Relaxed structures from a DFT study of an O vacancy in amorphous In-Ga-Zn oxide (In:Ga:Zn = 1:1:2)

They can include metastable forms and reference structures, such as a clean host or a free molecule. Learned potentials proposed many of the starting structures, and made any amorphous part.

A periodic cell (Ga18In18O89Zn36, charge +2), relaxed in r2SCAN:
161
Lattice="12.6079 0 0 0 12.6079 0 0 0 12.6079" pbc="T T T"
O 5.882 4.294 0.035
O 1.684 6.279 0.081
O 5.091 9.914 0.145
Zn 8.096 3.91 0.186
O 10.94 9.56 0.157
Zn 9.119 10.912 0.179
O 10.267 12.546 0.208
O 8.146 9.25 0.296
O 1.445 10.074 0.367
Zn 5.366 11.884 0.394
O 11.416 6.71 0.452
O 7.602 12.243 0.62
Ga 6.053 6.231 0.701
In 9.419 7.489 0.721
O 2.57 3.333 0.81
Zn 3.298 7.018 0.758
In 2.591 1.174 0.949
O 7.88 5.832 0.888
O 7.957 2.278 1.237
Ga 12.422 9.812 1.21
Zn 12.029 0.486 1.259
O 12.592 4.362 1.319
Zn 3.345 10.226 1.254
Ga 9.079 0.8 1.366
Ga 0.299 6.264 1.413
Zn 6.626 9.693 1.418
Ga 10.822 3.82 1.455
O 4.583 1.556 1.629
In 4.553 3.705 1.806
O 10.95 2.025 1.875
O 4.535 5.876 1.867
O 6.284 7.767 2.04
O 3.3 8.399 2.217
O 12.163 11.365 2.153
O 4.664 11.309 2.427
O 12.531 8.456 2.454
O 9.884 4.817 2.633
O 1.277 1.261 2.659
In 1.165 3.4 2.735
O 9.489 8.056 2.678
Zn 8.016 5.127 2.794
O 1.412 6.143 2.9
O 9.437 0.239 3.052
Ga 4.859 0.431 3.115
O 6.296 3.925 3.095
Ga 4.748 7.52 3.119
Zn 7.39 2.262 3.204
O 7.255 10.295 3.211
Zn 1.668 8.117 3.323
O 3.103 3.651 3.558
In 7.647 8.293 3.746
Ga 11 8.287 3.663
O 6.532 0.661 3.773
Zn 8.035 11.927 3.915
In 10.591 1.784 3.992
Ga 12.202 11.178 3.968
O 12.107 3.474 4.152
Zn 2.641 5.442 4.226
Zn 5.526 10.61 4.224
O 3.521 0.665 4.346
Zn 10.739 5.032 4.315
O 7.433 6.207 4.32
Ga 1.629 0.458 4.397
O 8.783 2.777 4.449
O 11.549 6.772 4.49
O 5.432 8.677 4.476
O 1.392 11.211 4.506
O 11.942 0.258 4.681
O 4.314 6.372 4.686
O 11.183 9.836 4.684
In 5.87 4.869 4.912
Zn 3.569 2.399 5.177
O 1.795 8.267 5.231
O 8.912 8.323 5.385
O 1.624 1.857 5.75
O 8.894 11.799 5.747
O 1.538 5.137 5.888
In 0.392 6.943 5.915
O 5.675 11.533 5.936
Zn 9.631 9.98 6.005
In 0.199 3.346 6.095
O 4.578 3.748 6.118
O 9.955 4.942 6.08
Zn 1.966 10.084 6.051
In 8.491 6.504 6.247
Zn 10.68 12.577 6.21
In 4.662 7.885 6.297
O 10.736 1.954 6.377
In 8.775 3.155 6.49
O 7.126 4.759 6.678
Zn 7.261 12.433 6.704
O 3.748 9.584 6.903
Ga 4.302 11.978 7.049
Zn 3.162 4.831 7.053
O 4.237 1.25 7.204
O 2.381 11.88 7.225
O 6.569 7.632 7.283
O 7.345 1.707 7.4
Zn 5.604 2.571 7.467
O 11.848 6.993 7.594
In 2.246 1.375 7.849
O 11.048 11.499 7.776
O 4.195 6.29 7.938
O 9.271 9.494 7.939
O 12.147 3.837 7.97
Zn 10.677 5.193 7.987
O 1.115 9.605 8.037
Zn 7.307 9.24 8.109
O 2.326 3.536 8.211
In 6.239 5.726 8.308
O 9.111 6.526 8.277
Zn 10.377 8.035 8.396
O 7.526 11.301 8.361
In 11.039 1.982 8.499
O 9.382 3.358 8.536
O 0.351 0.987 8.683
In 0.356 11.478 8.683
Zn 0.539 7.942 8.79
In 3.089 10.02 8.839
Ga 9.396 11.28 8.761
O 4.599 11.521 8.894
Zn 0.893 4.624 9.105
O 5.372 3.696 9.153
Zn 8.149 1.992 9.261
O 9.535 0.519 9.372
O 1.471 6.417 9.376
Zn 3.551 3.262 9.739
Zn 6.321 11.433 9.836
In 3.403 6.568 9.992
O 11.645 8.439 9.993
O 2.75 1.577 10.123
O 10.903 5.301 10.101
Zn 8.913 5.824 10.108
O 6.55 9.34 10.129
O 2.106 11.396 10.117
O 7.006 5.562 10.219
O 3.71 8.589 10.204
Zn 3.814 0.003 10.497
O 9.463 10.531 10.544
O 11.423 2.073 10.618
Zn 0.826 1.726 10.661
O 12.165 11.427 10.747
Ga 6.173 4.008 10.823
Zn 8.244 8.947 10.947
Zn 10.646 0.301 10.998
O 7.451 2.647 10.984
O 0.641 3.85 11.015
O 3.419 4.753 10.977
Ga 11.163 9.898 10.986
Ga 11.316 3.835 11.118
O 5.696 0.053 11.201
Zn 11.353 6.895 11.16
O 9.317 7.377 11.221
Ga 5.2 8.806 11.298
Ga 1.418 11.521 11.811
O 4.947 7.112 12.04
Ga 1.956 4.529 12.131
Zn 7.038 1.172 12.154
O 0.821 0.643 12.405
O 10.041 3.951 12.415
O 3.249 12.064 12.573

A periodic cell (Ga18In18O89Zn36, charge +2), relaxed in HSE06:
161
Lattice="12.6079 0 0 0 12.6079 0 0 0 12.6079" pbc="T T T"
O 5.865 4.295 0.028
O 1.701 6.268 0.081
O 10.962 9.599 0.145
O 5.1 9.907 0.143
Zn 8.12 3.885 0.176
Zn 9.157 10.888 0.156
O 10.23 12.584 0.2
O 8.17 9.235 0.317
O 1.454 10.099 0.376
Zn 5.349 11.87 0.361
O 11.427 6.734 0.476
O 7.566 12.217 0.575
Ga 6.051 6.212 0.712
In 9.409 7.458 0.743
O 2.578 3.321 0.787
Zn 3.308 7.013 0.775
In 2.596 1.179 0.946
O 7.876 5.807 0.895
Zn 11.987 0.482 1.231
O 7.947 2.26 1.23
Ga 12.429 9.845 1.209
Ga 8.966 0.725 1.347
Zn 3.359 10.224 1.269
O 0.004 4.38 1.351
Ga 0.321 6.261 1.407
Zn 6.637 9.672 1.421
Ga 10.845 3.817 1.471
O 4.572 1.568 1.643
In 4.54 3.704 1.806
O 11.093 2.063 1.938
O 4.54 5.863 1.879
O 6.292 7.75 2.058
O 3.319 8.402 2.226
O 12.157 11.388 2.154
O 4.659 11.313 2.435
O 12.528 8.517 2.464
O 9.877 4.785 2.643
O 1.342 1.239 2.679
In 1.12 3.336 2.739
O 9.486 8.035 2.69
Zn 8.014 5.123 2.804
O 1.416 6.224 2.895
O 9.421 0.256 3.02
Ga 4.868 0.43 3.108
O 6.276 3.912 3.11
Ga 4.755 7.519 3.131
Zn 7.392 2.262 3.216
O 7.257 10.28 3.219
Zn 1.667 8.168 3.324
O 3.054 3.662 3.53
Ga 11.014 8.303 3.642
O 6.543 0.643 3.749
In 7.648 8.286 3.752
Zn 8.05 11.918 3.921
In 10.589 1.78 3.981
Ga 12.184 11.2 3.968
O 12.119 3.485 4.189
Zn 2.623 5.457 4.189
Zn 5.533 10.604 4.234
Zn 10.743 5.037 4.318
O 7.424 6.2 4.325
Ga 1.685 0.443 4.402
O 3.561 0.672 4.369
O 8.793 2.754 4.459
O 11.535 6.788 4.485
O 5.434 8.668 4.488
O 1.37 11.227 4.521
O 11.888 0.257 4.687
O 4.312 6.372 4.692
O 11.156 9.85 4.663
In 5.864 4.876 4.91
Zn 3.545 2.436 5.132
O 1.748 8.292 5.233
O 8.85 8.323 5.418
O 1.631 1.851 5.745
O 8.883 11.789 5.749
O 1.54 5.15 5.873
In 0.385 6.94 5.889
O 5.664 11.535 5.949
Zn 9.622 9.97 6.001
In 0.233 3.353 6.103
O 4.578 3.742 6.096
O 9.931 4.946 6.073
Zn 1.958 10.084 6.072
In 8.477 6.494 6.25
Zn 10.662 12.577 6.224
In 4.68 7.883 6.305
O 10.718 1.947 6.397
In 8.787 3.148 6.488
O 7.11 4.762 6.674
Zn 7.261 12.428 6.717
O 3.73 9.538 6.929
Zn 3.163 4.831 7.034
Ga 4.303 11.987 7.066
O 2.395 11.879 7.216
O 4.242 1.244 7.269
O 6.555 7.62 7.306
O 7.35 1.719 7.393
Zn 5.605 2.572 7.457
O 11.859 7.005 7.569
In 2.247 1.373 7.841
O 11.048 11.504 7.795
O 4.198 6.277 7.938
O 9.279 9.498 7.944
O 12.151 3.84 7.954
Zn 10.674 5.19 7.975
Zn 7.323 9.227 8.116
O 1.113 9.626 8.07
O 2.317 3.536 8.188
In 6.226 5.713 8.301
O 9.122 6.53 8.265
Zn 10.386 8.034 8.381
O 7.534 11.296 8.371
In 11.046 1.987 8.49
O 9.394 3.362 8.525
O 0.359 0.987 8.664
In 0.353 11.49 8.692
Zn 0.521 7.949 8.786
Ga 9.398 11.281 8.767
In 3.085 10.009 8.85
O 4.592 11.491 8.898
Zn 0.891 4.625 9.104
O 5.378 3.695 9.158
Zn 8.164 2.005 9.252
O 9.535 0.524 9.371
O 1.468 6.422 9.351
Zn 3.548 3.271 9.712
Zn 6.312 11.402 9.834
In 3.384 6.569 9.96
O 11.634 8.432 10
O 2.747 1.586 10.107
O 10.904 5.298 10.109
Zn 8.911 5.841 10.091
O 6.559 9.324 10.15
O 2.109 11.396 10.119
O 7.002 5.566 10.196
O 3.718 8.571 10.204
Zn 3.811 0.013 10.467
O 9.471 10.526 10.548
O 11.435 2.078 10.595
Zn 0.833 1.727 10.658
O 12.165 11.436 10.737
Ga 6.174 4.026 10.821
O 3.409 4.768 10.946
Zn 10.652 0.31 10.988
O 7.458 2.671 10.984
O 0.643 3.854 11.019
Zn 8.255 8.941 10.972
Ga 11.179 9.904 10.973
Ga 11.322 3.831 11.112
O 5.688 0.059 11.177
Zn 11.338 6.893 11.177
O 9.31 7.358 11.252
Ga 5.201 8.787 11.304
Ga 1.442 11.532 11.816
Zn 7.002 1.184 12.121
Ga 1.971 4.526 12.121
O 4.962 7.113 12.066
O 0.828 0.641 12.407
O 10.074 3.928 12.432
O 3.257 12.085 12.571

A periodic cell (Ga18In18O89Zn36, charge +2), relaxed in r2SCAN:
161
Lattice="12.6079 0 0 0 12.6079 0 0 0 12.6079" pbc="T T T"
Zn 7.948 3.743 0.047
O 9.81 0.15 0.105
O 1.663 6.269 0.104
O 4.893 9.623 0.09
O 10.862 9.668 0.209
O 3.147 11.839 0.213
O 11.588 6.74 0.318
O 7.666 10.348 0.313
In 2.782 1.276 0.413
O 1.389 9.929 0.4
Zn 9.421 10.946 0.504
O 2.563 3.374 0.854
In 9.588 6.761 0.925
Ga 6.192 6.494 1.004
O 7.744 5.547 1.12
Ga 12.374 9.767 1.227
Zn 3.038 6.742 1.312
Zn 3.26 10.122 1.346
Zn 12.363 0.524 1.435
Ga 9.343 1.23 1.455
Ga 10.87 3.873 1.518
O 0.016 4.433 1.473
Ga 0.314 6.325 1.493
O 4.548 1.509 1.573
O 8.2 2.622 1.636
Zn 6.365 10.044 1.661
In 4.636 3.641 1.793
O 4.65 5.817 1.831
O 11.066 2.058 1.855
O 12.04 11.352 2.143
O 6.231 7.957 2.16
O 3.288 8.4 2.398
O 9.529 8.079 2.527
O 12.493 8.382 2.451
O 1.285 1.19 2.63
O 10.007 5.108 2.567
O 4.747 11.059 2.552
In 1.223 3.274 2.693
O 1.632 6.271 2.831
Ga 4.827 0.279 2.956
Zn 8.09 4.654 2.958
O 9.44 0.336 3.051
O 6.165 3.762 3.321
Ga 4.737 7.661 3.326
Zn 7.32 2.133 3.401
Zn 1.581 8.239 3.439
O 3.108 3.684 3.525
O 7.332 10.246 3.451
O 6.535 0.463 3.58
In 7.749 8.228 3.7
Ga 10.922 8.245 3.738
Zn 8.134 11.905 3.947
Ga 12.203 11.191 3.963
In 10.604 1.783 4.075
O 12.071 3.43 4.103
Ga 1.712 0.433 4.337
O 3.59 0.676 4.31
Zn 10.865 5.065 4.304
Zn 2.619 5.423 4.273
O 7.495 6.138 4.277
O 8.834 2.999 4.354
O 1.409 11.199 4.448
O 11.719 6.77 4.473
Zn 5.602 10.624 4.453
O 11.938 0.248 4.709
O 4.309 6.35 4.688
O 5.424 8.698 4.686
O 11.208 9.838 4.663
Zn 3.631 2.465 4.991
In 5.861 4.894 5.053
O 9.203 8.204 5.23
O 1.768 8.332 5.319
O 1.63 1.912 5.667
O 1.424 5.014 5.833
O 8.95 11.801 5.771
In 0.473 6.912 6.029
Zn 9.673 9.963 5.981
O 5.636 11.697 6.027
In 0.055 3.315 6.079
O 10.097 4.893 6.1
In 8.671 6.43 6.113
Zn 1.901 10.147 6.118
O 4.536 3.646 6.227
Zn 10.744 12.532 6.277
O 10.726 1.949 6.378
In 4.46 7.917 6.411
In 8.725 3.148 6.465
O 7.202 4.891 6.722
Zn 7.304 12.486 6.748
O 7.197 1.8 6.908
Zn 3.096 4.765 7.028
O 3.713 9.776 6.952
Ga 4.227 11.778 7.17
O 2.231 11.933 7.193
O 6.408 7.796 7.352
O 3.153 6.649 7.502
Zn 5.541 2.404 7.637
O 11.773 6.96 7.605
In 2.124 1.429 7.684
O 9.259 9.478 7.839
O 11.18 11.391 7.756
O 4.152 1.035 7.916
O 12.145 3.749 8.026
Zn 10.641 5.134 8.1
Zn 7.267 9.33 8.143
O 1.171 9.537 8.164
O 8.982 6.556 8.333
O 2.435 3.502 8.402
O 7.563 11.306 8.357
O 9.348 3.439 8.475
In 6.864 6.068 8.472
Zn 10.311 8.047 8.46
In 10.932 1.93 8.566
O 0.405 1.048 8.848
Zn 0.417 7.936 8.804
Ga 9.474 11.242 8.752
In 0.428 11.48 8.757
In 3.099 9.865 9.017
O 4.663 11.265 8.954
O 9.564 0.461 9.172
Zn 0.878 4.459 9.204
O 5.085 5.701 9.352
O 5.685 2.939 9.597
Zn 7.815 3.208 9.587
In 3.182 6.461 9.63
O 1.086 6.348 9.768
Zn 6.402 11.397 9.85
Zn 3.731 3.148 9.885
Zn 3.835 0.202 9.964
O 11.498 8.29 10.065
O 2.27 11.488 10.131
O 10.901 5.381 10.152
O 6.566 9.307 10.191
O 7.455 5.065 10.335
O 3.674 8.358 10.289
Zn 9.096 6.121 10.476
O 9.485 10.445 10.469
O 11.182 2.137 10.687
Zn 0.62 1.649 10.773
O 12.428 11.074 10.755
O 2.882 1.682 10.864
Zn 9.487 0.966 11.018
O 3.413 4.784 11.005
Ga 5.593 5.02 11.021
Ga 11.129 9.835 11.005
O 5.635 0.109 11.092
O 0.573 3.791 11.123
Zn 12.145 6.708 11.091
Ga 11.231 3.883 11.17
O 8.032 2.282 11.279
Ga 5.247 8.53 11.252
Zn 6.105 1.96 11.366
Zn 8.143 9.237 11.385
O 8.869 7.5 11.736
Ga 1.439 11.378 11.811
O 5.596 6.793 11.897
Ga 1.963 4.528 12.14
Zn 4.995 11.494 12.342
O 0.82 0.545 12.401
O 5.766 3.743 12.413
O 10.043 4.213 12.526

A periodic cell (Ga18In18O89Zn36, charge +2), relaxed in HSE06:
161
Lattice="12.6079 0 0 0 12.6079 0 0 0 12.6079" pbc="T T T"
Zn 7.944 3.738 0.047
O 9.764 0.169 0.104
O 1.689 6.219 0.103
O 4.897 9.624 0.092
O 10.881 9.695 0.204
O 3.162 11.854 0.196
O 11.609 6.735 0.343
O 7.669 10.33 0.321
In 2.822 1.284 0.355
O 1.391 9.967 0.414
Zn 9.418 10.957 0.476
O 2.567 3.348 0.839
In 9.602 6.75 0.936
Ga 6.181 6.481 1.03
O 7.746 5.559 1.12
Ga 12.377 9.814 1.235
Zn 3.038 6.739 1.33
Zn 3.269 10.127 1.338
Zn 12.392 0.537 1.443
Ga 9.34 1.233 1.469
Ga 10.858 3.85 1.518
O 0.017 4.375 1.472
Ga 0.339 6.234 1.456
O 4.543 1.513 1.569
O 8.216 2.64 1.646
Zn 6.374 10.024 1.673
In 4.635 3.629 1.784
O 4.636 5.77 1.791
O 11.061 2.045 1.868
O 6.208 7.933 2.199
O 12.027 11.385 2.155
O 3.282 8.397 2.408
O 9.525 8.059 2.535
O 12.479 8.483 2.493
O 4.75 11.068 2.54
O 10.012 5.096 2.553
O 1.264 1.181 2.674
In 1.221 3.237 2.69
O 1.594 6.293 2.824
Zn 8.088 4.643 2.947
Ga 4.82 0.282 2.951
O 9.413 0.357 3.065
O 6.15 3.751 3.32
Zn 7.323 2.128 3.409
Ga 4.72 7.698 3.366
Zn 1.561 8.257 3.437
O 3.078 3.692 3.509
O 7.324 10.221 3.462
O 6.524 0.459 3.574
In 7.758 8.211 3.696
Ga 10.943 8.276 3.702
Zn 8.125 11.895 3.947
Ga 12.175 11.199 3.972
In 10.599 1.781 4.085
O 12.067 3.424 4.114
O 3.581 0.679 4.297
Zn 10.855 5.06 4.298
Zn 2.61 5.435 4.253
O 7.491 6.126 4.27
Ga 1.712 0.42 4.358
O 8.839 2.993 4.364
O 11.67 6.785 4.468
Zn 5.603 10.632 4.462
O 1.373 11.203 4.476
O 11.9 0.244 4.723
O 4.312 6.35 4.671
O 5.387 8.718 4.726
O 11.156 9.855 4.658
Zn 3.614 2.473 4.967
In 5.857 4.897 5.035
O 9.128 8.205 5.265
O 1.716 8.324 5.324
O 1.624 1.903 5.682
O 1.412 5.026 5.819
O 8.931 11.792 5.774
In 0.429 6.9 5.997
Zn 9.637 9.952 5.988
O 5.616 11.705 6.036
In 0.063 3.309 6.074
O 10.08 4.898 6.094
In 8.658 6.417 6.108
Zn 1.884 10.128 6.141
O 4.534 3.65 6.196
Zn 10.718 12.527 6.289
O 10.721 1.951 6.387
In 8.729 3.145 6.463
In 4.481 7.925 6.45
O 7.188 4.902 6.711
Zn 7.298 12.481 6.759
O 7.206 1.803 6.893
Zn 3.092 4.764 7.008
O 3.696 9.763 6.974
Ga 4.213 11.77 7.178
O 2.235 11.937 7.195
O 6.405 7.796 7.385
O 3.205 6.635 7.507
Zn 5.539 2.39 7.603
O 11.788 6.964 7.602
In 2.126 1.425 7.688
O 11.186 11.404 7.776
O 4.142 1.032 7.919
O 9.275 9.482 7.861
O 12.15 3.749 8.007
Zn 10.634 5.126 8.093
Zn 7.294 9.32 8.167
O 1.173 9.552 8.19
O 8.979 6.55 8.329
O 2.435 3.501 8.383
O 7.578 11.306 8.369
O 9.35 3.437 8.463
In 6.864 6.058 8.464
Zn 10.32 8.037 8.455
In 10.933 1.935 8.559
O 0.414 1.047 8.842
Zn 0.423 7.935 8.804
Ga 9.483 11.247 8.768
In 0.429 11.487 8.762
In 3.094 9.872 9.031
O 4.661 11.253 8.951
O 9.579 0.468 9.171
Zn 0.882 4.467 9.191
O 5.107 5.721 9.378
O 5.703 2.927 9.557
Zn 7.811 3.219 9.575
In 3.201 6.464 9.623
Zn 3.756 3.163 9.85
O 1.113 6.354 9.763
Zn 6.4 11.379 9.847
Zn 3.85 0.2 9.954
O 11.51 8.297 10.068
O 2.274 11.495 10.128
O 10.917 5.379 10.155
O 6.578 9.302 10.211
O 7.46 5.075 10.327
O 3.687 8.359 10.279
Zn 9.103 6.117 10.473
O 9.499 10.448 10.483
O 11.192 2.147 10.668
Zn 0.618 1.652 10.765
O 2.911 1.697 10.844
O 12.444 11.077 10.754
Zn 9.489 0.988 11.013
O 3.431 4.783 10.983
Ga 5.614 5.047 11.038
Ga 11.146 9.841 11.004
O 5.643 0.101 11.089
O 0.585 3.788 11.111
Zn 12.141 6.717 11.091
Ga 11.247 3.883 11.164
Zn 6.116 1.96 11.324
O 8.035 2.297 11.268
Ga 5.25 8.531 11.257
Zn 8.16 9.217 11.398
O 8.918 7.489 11.747
Ga 1.45 11.394 11.808
O 5.617 6.807 11.917
Ga 1.997 4.497 12.112
O 0.845 0.562 12.4
O 5.772 3.745 12.396
Zn 5.013 11.498 12.357
O 10.063 4.199 12.52

A periodic cell (Ga18In18O89Zn36, charge +2), relaxed in r2SCAN:
161
Lattice="12.6079 0 0 0 12.6079 0 0 0 12.6079" pbc="T T T"
Zn 7.936 3.735 0.013
O 4.9 9.654 0.005
O 1.705 6.216 0.087
Zn 5.11 11.691 0.141
O 9.989 0.166 0.156
O 10.911 9.654 0.188
O 11.627 6.731 0.302
O 7.728 10.345 0.347
O 1.423 10.013 0.373
Zn 9.477 10.937 0.501
O 2.555 3.281 0.836
In 2.556 1.123 0.9
In 9.615 6.742 0.878
Ga 6.195 6.473 0.96
Zn 11.967 0.444 1.099
O 7.761 5.547 1.084
Zn 3.283 10.009 1.106
Ga 12.414 9.768 1.216
Zn 3.073 6.686 1.302
Ga 9.284 1.24 1.463
Ga 10.89 3.894 1.503
O 0.043 4.415 1.488
Ga 0.358 6.299 1.468
O 4.53 1.467 1.63
O 8.086 2.56 1.586
Zn 6.396 9.986 1.65
In 4.63 3.586 1.796
O 4.677 5.756 1.781
O 11.009 2.085 1.85
O 6.246 7.941 2.133
O 4.793 11.22 2.084
O 12.045 11.367 2.088
O 3.314 8.397 2.33
O 12.554 8.392 2.43
O 9.592 8.081 2.477
O 10.023 5.115 2.561
O 1.293 1.179 2.659
In 1.223 3.284 2.773
O 1.672 6.254 2.813
Zn 8.107 4.648 2.932
Ga 4.87 0.239 3.015
O 9.466 0.305 3.022
O 6.202 3.781 3.285
Ga 4.747 7.695 3.296
Zn 7.293 2.133 3.422
Zn 1.632 8.223 3.425
O 7.332 10.222 3.465
O 6.569 0.432 3.628
O 3.141 3.584 3.572
In 7.826 8.196 3.627
Ga 10.972 8.257 3.71
Ga 12.203 11.226 3.912
Zn 8.177 11.897 3.958
In 10.619 1.786 4.061
O 12.087 3.426 4.126
Zn 2.678 5.358 4.235
O 7.531 6.155 4.237
O 3.594 0.569 4.313
O 8.844 2.996 4.307
Zn 10.918 5.083 4.296
Ga 1.703 0.433 4.407
O 11.769 6.792 4.454
O 1.391 11.196 4.453
O 4.317 6.379 4.624
O 11.21 9.866 4.61
O 11.943 0.258 4.699
O 5.394 8.712 4.675
Zn 5.906 10.518 4.78
In 5.883 4.938 4.999
Zn 3.675 2.303 5.238
O 9.228 8.224 5.204
O 1.858 8.327 5.299
O 1.637 1.862 5.73
O 1.431 5.018 5.77
O 8.963 11.795 5.774
In 0.532 6.921 6.017
Zn 9.734 9.966 6.008
In 0.121 3.28 6.104
O 10.112 4.922 6.071
In 8.692 6.458 6.098
Zn 1.913 10.17 6.105
O 5.746 11.732 6.124
O 4.59 3.775 6.186
Zn 10.759 12.546 6.28
O 10.714 1.956 6.354
In 8.771 3.193 6.429
In 4.391 7.935 6.38
O 7.234 4.925 6.678
Zn 7.395 12.545 6.831
O 7.281 1.846 6.936
O 3.776 9.86 6.894
Zn 3.114 4.821 6.952
Ga 4.215 11.943 7.109
O 4.128 1.251 7.161
O 6.347 7.815 7.35
O 2.223 11.957 7.251
Zn 5.586 2.47 7.549
O 3.092 6.699 7.478
O 11.785 6.976 7.569
O 11.129 11.311 7.704
O 9.214 9.46 7.845
In 2.172 1.437 7.907
O 12.138 3.771 8.015
Zn 10.657 5.154 8.079
O 1.181 9.534 8.066
Zn 7.232 9.338 8.163
O 2.422 3.631 8.317
O 8.973 6.564 8.318
In 6.837 6.07 8.43
Zn 10.316 8.049 8.437
O 7.548 11.321 8.407
O 9.359 3.466 8.464
In 10.908 1.947 8.552
In 0.388 11.461 8.692
O 0.267 1.013 8.754
Zn 0.441 7.955 8.764
Ga 9.45 11.229 8.765
In 3.137 9.936 8.913
O 4.582 11.534 8.942
O 9.58 0.445 9.181
Zn 0.878 4.498 9.18
O 5.056 5.639 9.305
O 5.688 2.844 9.527
Zn 7.807 3.183 9.544
In 3.177 6.459 9.602
Zn 3.756 3.186 9.762
O 1.088 6.384 9.762
Zn 6.326 11.452 9.861
O 11.518 8.308 10.03
O 2.666 1.613 10.137
O 10.893 5.401 10.142
O 2.153 11.362 10.077
O 3.7 8.384 10.165
O 6.554 9.343 10.164
O 7.429 5.052 10.293
Zn 3.716 0.017 10.423
Zn 9.067 6.123 10.434
O 9.465 10.449 10.49
Zn 0.64 1.669 10.682
O 11.186 2.153 10.688
O 12.326 11.154 10.73
Zn 9.538 0.971 11.026
O 3.426 4.74 10.987
Ga 5.574 5.023 11.005
Ga 11.117 9.829 10.979
O 0.575 3.806 11.096
Zn 12.15 6.718 11.062
O 5.656 0.077 11.232
Ga 11.233 3.901 11.151
Ga 5.224 8.557 11.197
Zn 6.118 1.939 11.329
O 8.059 2.261 11.251
Zn 8.118 9.247 11.378
O 8.876 7.507 11.706
Ga 1.35 11.423 11.741
O 5.581 6.803 11.856
Ga 1.983 4.464 12.133
O 0.761 0.593 12.369
O 5.779 3.722 12.37
O 10.045 4.229 12.519
O 3.139 12.037 12.469

A periodic cell (Ga18In18O89Zn36, charge +2), relaxed in HSE06:
161
Lattice="12.6079 0 0 0 12.6079 0 0 0 12.6079" pbc="T T T"
Zn 7.927 3.734 0.014
O 4.894 9.655 0.003
O 1.737 6.16 0.081
Zn 5.101 11.69 0.126
O 9.968 0.187 0.158
O 10.933 9.682 0.187
O 11.655 6.725 0.329
O 1.432 10.048 0.387
O 7.735 10.325 0.359
Zn 9.475 10.95 0.468
O 2.567 3.257 0.817
In 2.557 1.121 0.903
In 9.633 6.732 0.89
Ga 6.187 6.462 0.981
Zn 11.956 0.456 1.077
O 7.764 5.56 1.085
Zn 3.292 10.006 1.116
Ga 12.421 9.824 1.223
Zn 3.074 6.685 1.316
Ga 0.388 6.189 1.42
Ga 9.28 1.244 1.478
Ga 10.878 3.87 1.5
O 0.045 4.343 1.484
O 4.52 1.472 1.641
O 8.104 2.58 1.595
Zn 6.398 9.981 1.66
In 4.621 3.576 1.795
O 4.666 5.719 1.752
O 11.003 2.074 1.869
O 4.795 11.227 2.074
O 12.037 11.41 2.097
O 6.226 7.923 2.164
O 3.312 8.389 2.342
O 10.026 5.101 2.543
O 9.589 8.061 2.486
O 12.542 8.516 2.484
O 1.314 1.163 2.663
In 1.209 3.241 2.787
O 1.63 6.277 2.8
Zn 8.101 4.639 2.921
Ga 4.87 0.24 3.01
O 9.437 0.323 3.036
O 6.185 3.767 3.286
Ga 4.736 7.714 3.33
Zn 7.295 2.131 3.43
Zn 1.616 8.242 3.42
O 7.318 10.2 3.48
O 6.561 0.43 3.63
O 3.106 3.594 3.554
In 7.832 8.181 3.622
Ga 11 8.296 3.666
Ga 12.177 11.233 3.919
Zn 8.166 11.886 3.96
In 10.608 1.783 4.075
O 12.083 3.419 4.136
Zn 2.665 5.371 4.213
O 7.524 6.142 4.228
O 3.595 0.563 4.307
O 8.848 2.993 4.316
Zn 10.9 5.079 4.286
Ga 1.715 0.417 4.409
O 11.71 6.809 4.447
O 1.358 11.2 4.475
O 4.318 6.371 4.61
O 11.151 9.887 4.604
O 11.908 0.259 4.704
O 5.355 8.719 4.712
Zn 5.905 10.509 4.802
In 5.878 4.937 4.983
Zn 3.665 2.298 5.232
O 9.133 8.231 5.247
O 1.795 8.32 5.301
O 1.628 1.854 5.722
O 1.416 5.032 5.755
O 8.945 11.789 5.779
In 0.48 6.911 5.979
Zn 9.689 9.956 6.012
In 0.132 3.276 6.1
O 10.092 4.926 6.064
In 8.676 6.446 6.092
Zn 1.902 10.15 6.122
O 5.736 11.724 6.144
O 4.586 3.776 6.157
Zn 10.74 12.537 6.287
O 10.706 1.954 6.361
In 8.777 3.189 6.429
In 4.424 7.94 6.427
O 7.219 4.937 6.671
Zn 7.391 12.541 6.844
O 7.29 1.85 6.919
Zn 3.109 4.823 6.932
O 3.76 9.842 6.916
Ga 4.209 11.943 7.122
O 4.122 1.251 7.162
O 2.232 11.961 7.257
O 6.353 7.819 7.386
Zn 5.591 2.466 7.519
O 3.146 6.687 7.482
O 11.801 6.979 7.566
O 11.137 11.332 7.729
In 2.175 1.434 7.901
O 9.236 9.469 7.872
O 12.143 3.772 7.994
Zn 10.65 5.145 8.071
O 1.181 9.549 8.09
Zn 7.263 9.332 8.194
O 2.419 3.629 8.291
O 8.975 6.56 8.315
In 6.846 6.064 8.426
Zn 10.326 8.04 8.432
O 7.564 11.325 8.425
In 10.915 1.946 8.544
O 9.365 3.462 8.454
O 0.275 1.016 8.742
In 0.391 11.47 8.698
Zn 0.447 7.954 8.763
Ga 9.463 11.236 8.783
In 3.13 9.942 8.924
O 4.579 11.523 8.946
O 9.593 0.454 9.182
Zn 0.883 4.506 9.163
O 5.081 5.667 9.325
O 5.7 2.847 9.497
Zn 7.812 3.194 9.54
In 3.198 6.465 9.594
Zn 3.77 3.193 9.723
O 1.117 6.389 9.758
Zn 6.323 11.441 9.862
O 11.53 8.31 10.035
O 2.678 1.62 10.107
O 10.913 5.399 10.144
O 2.157 11.37 10.077
O 3.71 8.386 10.158
O 6.568 9.336 10.188
O 7.438 5.063 10.286
Zn 3.719 0.026 10.414
Zn 9.08 6.118 10.433
O 9.481 10.452 10.508
Zn 0.654 1.67 10.668
O 11.198 2.162 10.668
O 12.345 11.148 10.728
Zn 9.543 0.997 11.021
O 3.445 4.733 10.956
Ga 5.591 5.04 11.012
Ga 11.134 9.83 10.979
O 0.59 3.803 11.08
Ga 11.253 3.9 11.143
Zn 12.153 6.724 11.062
O 5.66 0.083 11.226
O 8.06 2.274 11.245
Ga 5.226 8.555 11.201
Zn 6.125 1.946 11.298
Zn 8.136 9.227 11.393
O 8.925 7.495 11.718
Ga 1.362 11.436 11.738
O 5.595 6.812 11.874
Ga 2.023 4.425 12.099
O 0.767 0.599 12.365
O 5.784 3.727 12.355
O 10.069 4.217 12.51
O 3.142 12.066 12.457
